Relaxed point defects in YHf2N3 (P-3m1)

Each is one defect in a periodic cell, named by the atoms that it adds and removes. Nearby atoms may have rearranged, and its site needn't be the most stable one. Unless it was free, the lattice is the bulk crystal's, which may come from another functional.

Cu in place of one Y atom (CuHf18N27Y8), relaxed in r2SCAN:
54
Lattice="9.7859 0 0 -4.8929 8.4748 0 4.8929 2.8249 8.0901" pbc="T T T"
Y 1.623 2.808 0.008
Y 4.896 2.826 0.007
Y 8.182 2.773 0.014
Y -0.001 5.649 0.003
Y 3.294 5.708 0.006
Y 6.493 5.699 0.014
Y -1.649 8.476 0.008
Y 1.697 8.474 0.006
N 1.616 0.933 1.523
N 4.895 0.932 1.513
N 0 3.758 1.519
N 3.255 3.773 1.513
N 6.529 3.769 1.517
N -1.638 6.596 1.519
N 1.637 6.595 1.52
N 8.117 0.952 1.573
N 4.883 6.553 1.573
Hf 9.773 1.842 2.719
Hf 1.633 4.706 2.736
Hf 8.149 4.705 2.736
Hf -0.001 7.536 2.736
Hf 6.481 7.542 2.719
Hf 3.291 7.55 2.722
Hf 3.277 1.892 2.754
Hf 6.495 1.891 2.762
Hf 4.885 4.679 2.762
N 11.41 2.825 4.044
N 4.88 8.467 4.041
N 8.151 8.469 4.044
N 4.885 2.82 4.065
N 8.153 2.827 4.053
N 3.256 5.646 4.056
N 6.525 5.647 4.053
N 9.785 5.65 4.05
N 1.625 8.472 4.056
Hf 4.892 6.612 5.345
Hf 3.28 9.405 5.345
Hf 6.496 9.4 5.334
Hf 3.28 3.737 5.374
Hf 6.504 3.755 5.362
Hf 9.789 3.761 5.362
Hf 1.634 6.593 5.367
Hf 8.151 6.597 5.362
Hf -0.017 9.447 5.374
N 8.121 10.338 6.533
N 4.885 4.71 6.563
N 8.155 4.708 6.576
N 11.425 4.704 6.583
N 3.252 7.528 6.59
N 6.53 7.531 6.584
N 9.787 7.542 6.583
N 1.628 10.351 6.563
N 4.895 10.364 6.584
Cu 5.295 3.057 7.877

Cu in place of one Hf atom (CuHf17N27Y9), relaxed in r2SCAN:
54
Lattice="9.7859 0 0 -4.8929 8.4748 0 4.8929 2.8249 8.0901" pbc="T T T"
Y 1.633 2.826 0.029
Y 4.893 2.822 0.017
Y 8.153 2.826 0.029
Y 3.259 5.651 0.017
Y 6.527 5.651 0.017
Y 4.893 8.473 0.029
N 1.714 0.894 1.497
N 4.893 0.945 1.532
N 8.072 0.894 1.497
N 3.264 3.768 1.535
N 6.522 3.768 1.535
N 0 3.862 1.497
N -1.634 6.59 1.532
N 1.634 6.59 1.532
N 4.893 6.589 1.535
Cu 9.786 1.883 2.169
Hf 3.209 1.878 2.749
Hf 6.576 1.878 2.749
Hf 1.6 4.665 2.749
Hf 8.186 4.665 2.749
Hf 0 7.533 2.736
Hf 3.284 7.581 2.749
Hf 6.502 7.581 2.749
Hf 4.893 4.708 2.759
N 4.893 2.824 4.061
N 1.707 2.869 4.105
N 8.079 2.869 4.105
N 0 5.658 4.051
N 3.262 5.65 4.061
N 6.524 5.65 4.061
N 4.893 8.387 4.105
N -1.624 8.471 4.051
N 1.624 8.471 4.051
Hf 9.786 3.732 5.311
Hf 3.291 9.434 5.311
Hf 6.494 9.434 5.311
Hf 3.281 3.778 5.404
Hf 6.505 3.778 5.404
Hf 1.639 6.587 5.361
Hf 4.893 6.569 5.404
Hf 8.147 6.587 5.361
Hf 0 9.425 5.361
N 4.893 4.708 6.612
N 8.156 4.709 6.582
N 11.416 4.709 6.582
N 3.261 7.533 6.582
N 6.525 7.533 6.582
N 9.786 7.533 6.577
N 1.631 10.357 6.582
N 4.893 10.358 6.565
N 8.155 10.357 6.582
Y 8.168 2.817 8.062
Y 11.403 2.817 8.062
Y 4.893 8.49 8.062

Cu in place of one N atom (CuHf18N26Y9), relaxed in r2SCAN:
54
Lattice="9.7859 0 0 -4.8929 8.4748 0 4.8929 2.8249 8.0901" pbc="T T T"
Y 3.263 0.001 0
Y 6.523 0.001 0
Y 1.632 2.825 0
Y 4.893 2.825 0
Y 8.154 2.825 0
Y 3.263 5.649 0
Y 6.523 5.649 0
Y 4.893 8.475 0.071
N 4.893 0.95 1.523
N 1.678 0.969 1.468
N 8.108 0.969 1.468
N 0 3.807 1.494
N 3.269 3.762 1.523
N 6.517 3.762 1.523
N 4.893 6.537 1.468
N -1.596 6.571 1.494
N 1.596 6.571 1.494
Hf 3.224 1.861 2.743
Hf 6.562 1.861 2.743
Hf 9.786 1.971 2.684
Hf 1.641 4.702 2.731
Hf 8.145 4.702 2.731
Hf 4.893 4.752 2.743
Hf 0 7.545 2.731
Hf 3.186 7.489 2.684
Hf 6.6 7.489 2.684
N 4.893 2.825 4.04
N 1.661 2.878 4.045
N 8.125 2.878 4.045
N 3.232 5.597 4.045
N 6.554 5.597 4.045
N -1.57 8.475 4.045
N 1.57 8.475 4.045
Cu 4.893 8.475 4.045
N 9.786 5.65 4.05
Hf 9.786 3.723 5.347
Hf 1.669 6.613 5.347
Hf 8.117 6.613 5.347
Hf 3.252 3.772 5.36
Hf 6.534 3.772 5.36
Hf 4.893 6.504 5.406
Hf 0 9.405 5.36
Hf 3.186 9.46 5.406
Hf 6.6 9.46 5.406
N 4.893 4.667 6.596
N 8.162 4.712 6.567
N 11.41 4.712 6.567
N 3.215 7.506 6.623
N 6.571 7.506 6.623
N 9.786 7.525 6.567
N 1.596 10.378 6.596
N 4.893 10.412 6.623
N 8.19 10.378 6.596
Y 4.893 8.475 8.02

Mo in place of one Y atom (Hf18MoN27Y8), relaxed in r2SCAN:
54
Lattice="9.7859 0 0 -4.8929 8.4748 0 4.8929 2.8249 8.0901" pbc="T T T"
Mo 0.005 0.003 0.003
Y 3.203 0.002 0.001
Y 6.591 0.002 0.002
Y -1.595 2.773 0.001
Y 1.604 2.773 0.002
Y -3.289 5.707 0.001
Y 0.005 5.653 0.005
Y 3.298 5.707 0.002
N 1.623 0.937 1.533
N 4.898 0.934 1.51
N 8.172 0.937 1.533
N 0.005 3.758 1.519
N 3.258 3.774 1.51
N 6.538 3.774 1.511
N -1.636 6.6 1.519
N 1.645 6.599 1.518
N 4.897 6.608 1.533
Hf 3.278 1.892 2.742
Hf 6.518 1.892 2.742
Hf 9.791 1.858 2.716
Hf 1.639 4.709 2.734
Hf 4.898 4.698 2.742
Hf 8.156 4.709 2.734
Hf 0.005 7.539 2.734
Hf 3.29 7.55 2.716
Hf 6.504 7.55 2.715
N 1.635 2.828 4.047
N 4.898 2.828 4.037
N 8.16 2.829 4.047
N 0.005 5.652 4.047
N 3.266 5.652 4.047
N 6.53 5.652 4.047
N -1.626 8.476 4.047
N 1.635 8.477 4.047
N 4.898 8.478 4.056
Hf 3.29 3.756 5.378
Hf 6.504 3.755 5.378
Hf 9.79 3.766 5.359
Hf 1.639 6.596 5.359
Hf 4.897 6.607 5.351
Hf 8.156 6.596 5.359
Hf 0.005 9.446 5.378
Hf 3.278 9.412 5.351
Hf 6.517 9.412 5.351
N 4.898 4.695 6.56
N 8.15 4.705 6.575
N 11.431 4.705 6.575
N 3.258 7.531 6.584
N 6.538 7.531 6.583
N 9.79 7.547 6.575
N 1.622 10.368 6.56
N 4.898 10.371 6.583
N 8.173 10.369 6.56
Y 9.791 5.653 8.088

Mo in place of one Hf atom (Hf17MoN27Y9), relaxed in r2SCAN:
54
Lattice="9.7859 0 0 -4.8929 8.4748 0 4.8929 2.8249 8.0901" pbc="T T T"
Y 9.786 0.014 0.037
Y 1.619 2.818 0.037
Y 4.893 2.826 0
Y 8.167 2.818 0.037
Y -3.263 5.65 0
Y 3.263 5.65 0
N 1.674 0.917 1.503
N 8.112 0.917 1.503
N 4.893 0.95 1.523
N 0 3.816 1.503
N 3.254 3.762 1.521
N 6.532 3.762 1.521
N -1.639 6.587 1.523
N 1.639 6.587 1.523
N 4.893 6.601 1.521
Hf 3.222 1.879 2.727
Hf 6.564 1.879 2.727
Hf 1.607 4.676 2.727
Hf 4.893 4.708 2.738
Hf 8.178 4.676 2.727
Hf 0 7.533 2.745
Hf 3.278 7.57 2.727
Hf 6.508 7.57 2.727
Mo 9.786 1.883 2.846
N 4.893 2.813 4.044
N 0 5.64 4.038
N 3.252 5.656 4.044
N 6.534 5.656 4.044
N -1.64 8.48 4.038
N 1.64 8.48 4.038
N 1.71 2.87 4.069
N 8.076 2.87 4.069
N 4.893 8.384 4.069
Hf 9.786 3.734 5.294
Hf 3.29 9.433 5.294
Hf 6.496 9.433 5.294
Hf 3.271 3.772 5.374
Hf 6.515 3.772 5.374
Hf 1.64 6.587 5.356
Hf 4.893 6.582 5.374
Hf 8.146 6.587 5.356
Hf 0 9.426 5.356
N 4.893 4.708 6.576
N 8.153 4.705 6.57
N 11.419 4.705 6.57
N 3.265 7.533 6.57
N 6.521 7.533 6.57
N 9.786 7.533 6.559
N 1.633 10.361 6.57
N 4.893 10.358 6.567
N 8.153 10.361 6.57
Y 8.161 2.821 8.067
Y 11.411 2.821 8.067
Y 4.893 8.482 8.067

Mo in place of one N atom (Hf18MoN26Y9), relaxed in r2SCAN:
54
Lattice="9.7859 0 0 -4.8929 8.4748 0 4.8929 2.8249 8.0901" pbc="T T T"
Y 6.517 0.029 0.044
Y 1.617 2.812 0.011
Y 4.871 2.812 0.003
Y 3.283 5.629 0.044
Y -1.649 8.469 0.011
Y 4.903 8.48 0.1
N 0.01 3.864 1.41
N -1.542 6.552 1.41
N 4.847 0.945 1.545
N 8.05 1.018 1.451
N 3.242 3.725 1.545
N 6.49 3.747 1.508
N 4.907 6.462 1.451
N 1.644 6.599 1.53
N 1.587 0.916 1.599
Hf 9.544 2.158 2.606
Hf 6.641 7.186 2.606
Hf 6.473 1.884 2.736
Hf 1.623 4.715 2.74
Hf 4.868 4.664 2.736
Hf 8.18 4.723 2.726
Hf 0.002 7.523 2.74
Hf 3.257 7.531 2.743
Hf 3.154 1.821 2.792
Mo 5.345 8.736 3.753
N 3.262 5.619 4.044
N 1.605 8.49 4.044
N 4.859 2.805 4.069
N 1.638 2.897 4.085
N 8.061 2.887 4.06
N 6.531 5.537 4.06
N 0.011 5.656 4.051
N -1.565 8.445 4.085
Hf 1.641 6.597 5.337
Hf 4.911 6.633 5.333
Hf 3.308 9.411 5.333
Hf 3.274 3.775 5.383
Hf 6.517 3.762 5.379
Hf 9.8 3.774 5.351
Hf 8.168 6.6 5.351
Hf 0.014 9.422 5.383
Hf 6.6 9.46 5.631
N 4.887 4.709 6.587
N 8.156 4.709 6.58
N 11.402 4.719 6.58
N 3.258 7.531 6.568
N 6.587 7.49 6.64
N 9.787 7.515 6.58
N 1.629 10.353 6.587
N 4.887 10.434 6.64
N 8.235 10.404 6.66
Y 3.238 5.674 8.039
Y 1.639 8.442 8.039
Y 4.907 8.483 8.072

Nb in place of one Y atom (Hf18N27NbY8), relaxed in r2SCAN:
54
Lattice="9.7859 0 0 -4.8929 8.4748 0 4.8929 2.8249 8.0901" pbc="T T T"
Nb 0 0 0
Y 3.219 0 0
Y 6.567 0 0
Y -1.61 2.788 0
Y 1.61 2.788 0
Y 0 5.65 0.006
Y -3.283 5.687 0
Y 3.283 5.687 0
N 1.615 0.932 1.516
N 4.893 0.937 1.516
N 8.171 0.932 1.516
N 0 3.76 1.518
N 3.258 3.769 1.516
N 6.528 3.769 1.516
N -1.637 6.595 1.518
N 1.637 6.595 1.518
N 4.893 6.61 1.516
Hf 3.259 1.882 2.733
Hf 6.527 1.882 2.733
Hf 9.786 1.864 2.709
Hf 1.629 4.709 2.738
Hf 4.893 4.712 2.733
Hf 8.157 4.709 2.738
Hf 0 7.531 2.738
Hf 3.279 7.543 2.709
Hf 6.507 7.543 2.709
N 1.632 2.823 4.045
N 4.893 2.825 4.03
N 8.154 2.823 4.045
N 0 5.65 4.045
N 3.264 5.65 4.045
N 6.522 5.65 4.045
N -1.632 8.476 4.045
N 1.632 8.476 4.045
N 4.893 8.475 4.06
Hf 3.279 3.757 5.381
Hf 6.507 3.757 5.381
Hf 9.786 3.769 5.352
Hf 1.629 6.59 5.352
Hf 4.893 6.588 5.357
Hf 8.157 6.59 5.352
Hf 0 9.436 5.381
Hf 3.259 9.418 5.357
Hf 6.527 9.418 5.357
N 4.893 4.69 6.574
N 8.149 4.705 6.573
N 11.422 4.705 6.573
N 3.258 7.531 6.574
N 6.528 7.531 6.574
N 9.786 7.54 6.573
N 1.615 10.367 6.574
N 4.893 10.362 6.574
N 8.171 10.367 6.574
Y 9.786 5.65 8.084

Nb in place of one Hf atom (Hf17N27NbY9), relaxed in r2SCAN:
54
Lattice="9.7859 0 0 -4.8929 8.4748 0 4.8929 2.8249 8.0901" pbc="T T T"
Y 9.79 0.014 0.033
Y 1.626 2.822 0.034
Y 4.898 2.829 -0.001
Y 8.169 2.822 0.033
Y -3.258 5.652 -0.001
Y 3.268 5.652 -0.001
N 1.668 0.925 1.499
N 4.898 0.948 1.529
N 8.127 0.926 1.499
N 0.005 3.807 1.499
N 3.263 3.767 1.523
N 6.532 3.767 1.523
N -1.63 6.592 1.529
N 1.639 6.592 1.529
N 4.897 6.598 1.523
Hf 3.236 1.882 2.734
Hf 6.559 1.882 2.734
Hf 1.617 4.686 2.734
Hf 4.897 4.711 2.735
Hf 8.178 4.687 2.734
Hf 0.004 7.536 2.743
Hf 3.278 7.564 2.734
Hf 6.517 7.564 2.734
Nb 9.79 1.886 2.794
N 4.898 2.822 4.044
N 0.005 5.65 4.045
N 3.262 5.655 4.044
N 6.533 5.655 4.044
N -1.629 8.479 4.045
N 1.638 8.479 4.045
N 1.69 2.859 4.065
N 8.106 2.859 4.065
N 4.898 8.415 4.065
Hf 9.791 3.745 5.316
Hf 3.287 9.431 5.316
Hf 6.508 9.431 5.316
Hf 3.263 3.767 5.365
Hf 6.533 3.767 5.365
Hf 1.638 6.593 5.359
Hf 4.898 6.599 5.365
Hf 8.157 6.593 5.359
Hf 0.005 9.422 5.359
N 4.898 4.711 6.561
N 8.155 4.711 6.573
N 11.425 4.711 6.573
N 3.269 7.532 6.573
N 6.527 7.532 6.573
N 9.79 7.536 6.567
N 1.633 10.364 6.573
N 4.898 10.361 6.58
N 8.162 10.364 6.573
Y 8.161 2.827 8.079
Y 11.42 2.827 8.078
Y 4.897 8.479 8.079

Nb in place of one N atom (Hf18N26NbY9), relaxed in r2SCAN:
54
Lattice="9.7859 0 0 -4.8929 8.4748 0 4.8929 2.8249 8.0901" pbc="T T T"
Y 1.614 2.812 0.008
Y -1.651 8.466 0.007
Y 6.514 0.025 0.055
Y 3.279 5.629 0.055
Y 4.904 8.481 0.112
N 8.038 1.017 1.443
N 0.016 3.87 1.409
N 4.9 6.452 1.443
N -1.533 6.553 1.408
N 4.844 0.941 1.541
N 3.237 3.724 1.541
N 6.48 3.741 1.502
N 1.637 6.595 1.546
N 1.614 0.931 1.579
Hf 9.492 2.159 2.589
Hf 6.615 7.14 2.588
Hf 6.464 1.884 2.737
Hf 1.62 4.718 2.738
Hf 4.864 4.656 2.737
Hf 8.17 4.717 2.724
Hf 0.003 7.518 2.738
Hf 3.185 1.839 2.786
Hf 3.288 7.548 2.75
Nb 5.469 8.807 3.737
N 3.257 5.611 4.043
N 1.595 8.489 4.043
N 4.854 2.802 4.07
N 8.048 2.891 4.06
N 11.42 2.868 4.085
N 6.528 5.525 4.06
N 0.008 5.654 4.052
N 8.193 8.456 4.085
Hf 9.8 3.76 5.346
Hf 1.645 6.6 5.333
Hf 4.915 6.636 5.326
Hf 8.157 6.607 5.346
Hf 3.312 9.414 5.325
Hf 3.277 3.776 5.39
Hf 6.509 3.758 5.375
Hf 0.016 9.425 5.39
Hf 6.614 9.469 5.697
N 4.886 4.705 6.59
N 8.155 4.708 6.577
N 11.398 4.716 6.573
N 3.254 7.528 6.571
N 9.784 7.513 6.573
N 1.624 10.353 6.59
N 6.593 7.48 6.66
N 4.882 10.444 6.66
N 8.254 10.415 6.674
Y 3.234 5.676 8.03
Y 1.639 8.437 8.03
Y 9.765 5.638 8.086
Y 4.902 8.48 8.067

Mn in place of one Y atom (Hf18MnN27Y8, net moment 4.6 μB), relaxed in r2SCAN:
54
Lattice="9.7859 0 0 -4.8929 8.4748 0 4.8929 2.8249 8.0901" pbc="T T T"
Mn 0 0 0
Y 3.228 0 0
Y 6.558 0 0
Y -1.614 2.795 0
Y 1.614 2.795 0
Y 4.893 2.825 0.002
Y -3.279 5.679 0
Y 3.279 5.679 0
N 1.612 0.931 1.509
N 4.893 0.934 1.51
N 8.174 0.931 1.509
N 0 3.76 1.518
N 3.256 3.77 1.51
N 6.53 3.77 1.51
N -1.636 6.595 1.518
N 1.636 6.595 1.518
N 4.893 6.613 1.509
Hf 3.277 1.892 2.748
Hf 6.509 1.892 2.748
Hf 9.786 1.858 2.727
Hf 1.636 4.705 2.733
Hf 4.893 4.691 2.748
Hf 8.15 4.705 2.733
Hf 0 7.539 2.733
Hf 3.284 7.546 2.727
Hf 6.502 7.546 2.727
N 1.631 2.826 4.045
N 4.893 2.825 4.048
N 8.155 2.826 4.045
N 0 5.65 4.045
N 3.261 5.65 4.045
N 6.525 5.65 4.045
N -1.631 8.474 4.045
N 1.631 8.474 4.045
N 4.893 8.475 4.043
Hf 4.893 6.609 5.342
Hf 3.277 9.408 5.342
Hf 6.509 9.408 5.342
Hf 3.284 3.754 5.363
Hf 6.502 3.754 5.363
Hf 9.786 3.76 5.357
Hf 1.636 6.595 5.357
Hf 8.15 6.595 5.357
Hf 0 9.442 5.363
N 4.893 4.687 6.581
N 8.149 4.705 6.572
N 11.422 4.705 6.572
N 3.256 7.53 6.58
N 6.53 7.53 6.58
N 9.786 7.539 6.572
N 1.612 10.369 6.581
N 4.893 10.365 6.58
N 8.174 10.369 6.581
Y 4.893 8.475 8.088

Mn in place of one Hf atom (Hf17MnN27Y9, net moment 4.6 μB), relaxed in r2SCAN:
54
Lattice="9.7859 0 0 -4.8929 8.4748 0 4.8929 2.8249 8.0901" pbc="T T T"
Y 9.791 0.009 0.028
Y 1.63 2.824 0.028
Y 4.897 2.825 0.007
Y 8.165 2.824 0.028
Y -3.256 5.653 0.007
Y 3.264 5.653 0.007
N 1.688 0.913 1.507
N 4.898 0.948 1.524
N 8.107 0.914 1.508
N 0.004 3.83 1.507
N 3.269 3.771 1.528
N 6.527 3.771 1.528
N -1.63 6.592 1.522
N 1.639 6.592 1.524
N 4.898 6.592 1.528
Mn 9.791 1.886 2.635
Hf 3.236 1.878 2.737
Hf 6.56 1.879 2.736
Hf 1.613 4.688 2.737
Hf 4.897 4.71 2.748
Hf 8.182 4.688 2.737
Hf 0.004 7.536 2.736
Hf 3.276 7.566 2.736
Hf 6.52 7.567 2.737
N 0.005 5.658 4.045
N -1.621 8.475 4.045
N 1.631 8.475 4.046
N 4.898 2.826 4.053
N 8.119 2.85 4.069
N 1.675 2.851 4.069
N 3.266 5.654 4.053
N 6.529 5.653 4.052
N 4.897 8.431 4.069
Hf 9.791 3.752 5.327
Hf 3.282 9.428 5.327
Hf 6.514 9.428 5.327
Hf 3.283 3.779 5.387
Hf 6.512 3.779 5.387
Hf 1.642 6.589 5.356
Hf 4.898 6.575 5.387
Hf 8.154 6.591 5.356
Hf 0.004 9.427 5.356
N 4.897 4.711 6.598
N 8.16 4.708 6.572
N 11.421 4.709 6.573
N 3.268 7.538 6.573
N 6.526 7.538 6.572
N 9.79 7.536 6.57
N 1.638 10.361 6.572
N 4.897 10.361 6.558
N 8.158 10.361 6.573
Y 8.171 2.822 8.066
Y 11.41 2.821 8.066
Y 4.898 8.49 8.066

Mn in place of one N atom (Hf18MnN26Y9), relaxed in r2SCAN:
54
Lattice="9.7859 0 0 -4.8929 8.4748 0 4.8929 2.8249 8.0901" pbc="T T T"
Y 3.266 0.001 0.002
Y 6.529 0.001 0.002
Y -1.625 2.828 0.002
Y 1.634 2.828 0.002
Y 4.898 2.828 0.002
Y -3.257 5.653 0.002
Y 3.266 5.654 0.002
Y 4.898 8.477 0.064
N 1.699 0.981 1.455
N 4.898 0.958 1.526
N 8.096 0.981 1.455
N 0.005 3.813 1.49
N 3.278 3.763 1.526
N 6.517 3.762 1.526
N 4.898 6.521 1.455
N -1.588 6.572 1.49
N 1.598 6.572 1.49
Hf 3.244 1.873 2.74
Hf 6.551 1.873 2.74
Hf 9.79 1.918 2.71
Hf 1.636 4.711 2.723
Hf 4.898 4.737 2.74
Hf 8.16 4.711 2.723
Hf 0.005 7.536 2.723
Hf 3.239 7.52 2.71
Hf 6.556 7.519 2.71
N 4.897 2.827 4.045
N 1.676 2.897 4.047
N 8.119 2.897 4.047
N 3.226 5.583 4.047
N 6.569 5.583 4.047
N 0.005 5.652 4.048
N -1.546 8.477 4.047
N 1.555 8.477 4.047
Mn 4.898 8.478 4.048
Hf 9.79 3.743 5.353
Hf 3.266 3.769 5.37
Hf 6.529 3.769 5.37
Hf 1.658 6.607 5.354
Hf 4.897 6.561 5.384
Hf 8.137 6.607 5.353
Hf 0.005 9.419 5.37
Hf 3.238 9.435 5.384
Hf 6.557 9.436 5.384
N 4.898 4.667 6.603
N 8.171 4.717 6.568
N 11.41 4.717 6.568
N 3.203 7.499 6.638
N 6.592 7.499 6.638
N 9.79 7.522 6.568
N 1.598 10.383 6.603
N 4.897 10.434 6.638
N 8.198 10.383 6.603
Y 4.898 8.477 8.028

Rh in place of one Y atom (Hf18N27RhY8, net moment 2 μB), relaxed in r2SCAN:
54
Lattice="9.7859 0 0 -4.8929 8.4748 0 4.8929 2.8249 8.0901" pbc="T T T"
Rh 0 0 0
Y 3.206 0 0
Y 6.579 0 0
Y -1.603 2.777 0
Y 1.603 2.777 0
Y 4.893 2.825 0.001
Y 0 5.65 -0.001
Y -3.29 5.698 0
Y 3.29 5.698 0
N 4.893 0.929 1.504
N 0 3.756 1.513
N 3.251 3.773 1.504
N 6.535 3.773 1.504
N -1.64 6.597 1.513
N 1.64 6.597 1.513
N 1.652 0.954 1.563
N 8.134 0.954 1.563
N 4.893 6.567 1.563
Hf 9.786 1.852 2.729
Hf 1.636 4.706 2.729
Hf 8.15 4.706 2.729
Hf 0 7.539 2.729
Hf 3.289 7.549 2.729
Hf 6.497 7.549 2.729
Hf 3.291 1.9 2.755
Hf 6.495 1.9 2.755
Hf 4.893 4.674 2.755
N 1.628 2.829 4.045
N 8.157 2.829 4.045
N 0 5.65 4.045
N 3.257 5.65 4.045
N 6.529 5.65 4.045
N -1.628 8.47 4.045
N 1.628 8.47 4.045
N 4.893 8.475 4.034
N 4.893 2.825 4.057
Hf 4.893 6.625 5.335
Hf 3.291 9.4 5.335
Hf 6.495 9.4 5.335
Hf 3.289 3.751 5.361
Hf 6.497 3.751 5.361
Hf 9.786 3.761 5.361
Hf 1.636 6.594 5.361
Hf 8.15 6.594 5.361
Hf 0 9.448 5.361
N 4.893 4.733 6.528
N 1.652 10.346 6.528
N 8.134 10.346 6.528
N 8.146 4.703 6.577
N 11.426 4.703 6.577
N 3.251 7.527 6.586
N 6.535 7.527 6.586
N 9.786 7.544 6.577
N 4.893 10.37 6.586

Rh in place of one Hf atom (Hf17N27RhY9), relaxed in r2SCAN:
54
Lattice="9.7859 0 0 -4.8929 8.4748 0 4.8929 2.8249 8.0901" pbc="T T T"
Y 4.899 2.818 0.013
Y 3.259 5.658 0.013
Y 6.529 5.653 0.023
Y 9.786 0.044 0.093
Y 8.193 2.803 0.093
N 1.802 0.797 1.417
N -0.04 3.986 1.417
N 7.985 0.843 1.498
N 4.887 0.94 1.538
N 3.303 3.79 1.524
N 6.521 3.763 1.536
N -1.638 6.587 1.546
N 1.627 6.587 1.538
N 4.888 6.591 1.536
Rh 10.258 2.155 2.267
Hf 3.187 1.875 2.727
Hf 6.574 1.857 2.747
Hf 1.586 4.648 2.727
Hf 8.191 4.656 2.747
Hf -0.009 7.528 2.729
Hf 3.264 7.59 2.747
Hf 6.497 7.591 2.747
Hf 4.9 4.712 2.765
N 0.007 5.658 4.046
N -1.62 8.477 4.046
N 4.882 2.824 4.062
N 8.012 2.861 4.137
N 3.256 5.641 4.062
N 6.511 5.643 4.062
N 4.852 8.333 4.137
N 1.605 8.46 4.061
N 1.731 2.883 4.188
Hf 9.775 3.713 5.286
Hf 3.28 9.427 5.302
Hf 6.471 9.434 5.286
Hf 3.278 3.776 5.406
Hf 6.507 3.776 5.412
Hf 1.638 6.577 5.374
Hf 4.892 6.572 5.412
Hf 8.14 6.583 5.353
Hf -0.009 9.43 5.374
N 4.891 10.357 6.546
N 4.884 4.703 6.606
N 8.164 4.707 6.575
N 11.42 4.72 6.593
N 3.244 7.517 6.593
N 6.527 7.542 6.575
N 9.791 7.536 6.585
N 1.608 10.351 6.593
N 8.167 10.355 6.593
Y 4.888 8.507 8.045
Y 3.288 11.28 8.045
Y 11.398 2.814 8.05
Y 6.539 5.659 8.086

Rh in place of one N atom (Hf18N26RhY9), relaxed in r2SCAN:
54
Lattice="9.7859 0 0 -4.8929 8.4748 0 4.8929 2.8249 8.0901" pbc="T T T"
Y 3.268 0.011 0
Y 6.518 0.011 0
Y 1.643 2.825 0
Y 4.893 2.825 0
Y 8.142 2.825 0
Y 3.268 5.639 0
Y 6.518 5.639 0
Y 4.893 8.475 0.055
N 1.672 0.965 1.483
N 4.893 0.953 1.52
N 8.114 0.965 1.483
N 0 3.809 1.48
N 3.272 3.761 1.52
N 6.514 3.761 1.52
N 4.893 6.544 1.483
N -1.594 6.57 1.48
N 1.594 6.57 1.48
Hf 3.238 1.87 2.738
Hf 6.547 1.87 2.738
Hf 9.786 2.023 2.652
Hf 1.643 4.701 2.737
Hf 4.893 4.735 2.738
Hf 8.143 4.701 2.737
Hf 0 7.547 2.737
Hf 3.141 7.463 2.652
Hf 6.645 7.463 2.652
N 4.893 2.825 4.045
N 1.657 2.87 4.045
N 8.129 2.87 4.045
N 0 5.65 4.045
N 3.236 5.605 4.045
N 6.55 5.605 4.045
N -1.579 8.475 4.045
N 1.579 8.475 4.045
Rh 4.893 8.475 4.045
Hf 9.786 3.739 5.352
Hf 3.25 3.773 5.353
Hf 6.536 3.773 5.353
Hf 4.893 6.452 5.438
Hf 1.655 6.605 5.352
Hf 8.131 6.605 5.352
Hf 0 9.403 5.353
Hf 3.141 9.486 5.438
Hf 6.645 9.486 5.438
N 4.893 4.666 6.61
N 8.165 4.714 6.57
N 11.407 4.714 6.57
N 3.221 7.51 6.607
N 6.565 7.51 6.607
N 9.786 7.521 6.57
N 1.594 10.379 6.61
N 4.893 10.405 6.607
N 8.192 10.379 6.61
Y 4.893 8.475 8.036

Zr in place of one Y atom (Hf18N27Y8Zr), relaxed in r2SCAN:
54
Lattice="9.7859 0 0 -4.8929 8.4748 0 4.8929 2.8249 8.0901" pbc="T T T"
Zr 0 0 0
Y 3.245 0 0
Y 6.54 0 0
Y -1.623 2.811 0
Y 1.623 2.811 0
Y 0 5.65 0.002
Y -3.27 5.664 0
Y 3.27 5.664 0
N 1.61 0.929 1.496
N 4.893 0.942 1.519
N 8.176 0.929 1.496
N 0 3.765 1.52
N 3.262 3.767 1.519
N 6.524 3.767 1.519
N -1.632 6.592 1.52
N 1.632 6.592 1.52
N 4.893 6.616 1.496
Hf 3.254 1.879 2.732
Hf 6.532 1.879 2.732
Hf 9.786 1.873 2.719
Hf 1.63 4.709 2.74
Hf 4.893 4.718 2.732
Hf 8.156 4.709 2.74
Hf 0 7.532 2.74
Hf 3.271 7.538 2.719
Hf 6.515 7.538 2.719
N 1.631 2.825 4.045
N 4.893 2.825 4.034
N 8.155 2.825 4.045
N 0 5.65 4.045
N 3.262 5.65 4.045
N 6.524 5.65 4.045
N -1.631 8.475 4.045
N 1.631 8.475 4.045
N 4.893 8.475 4.056
Hf 9.786 3.768 5.35
Hf 1.63 6.591 5.35
Hf 8.156 6.591 5.35
Hf 3.271 3.762 5.371
Hf 6.515 3.762 5.371
Hf 4.893 6.582 5.358
Hf 0 9.426 5.371
Hf 3.254 9.421 5.358
Hf 6.532 9.421 5.358
N 4.893 4.684 6.594
N 8.154 4.708 6.57
N 11.418 4.708 6.57
N 3.262 7.533 6.571
N 6.524 7.533 6.571
N 9.786 7.534 6.57
N 1.61 10.37 6.594
N 4.893 10.358 6.571
N 8.176 10.37 6.594
Y 9.786 5.65 8.089
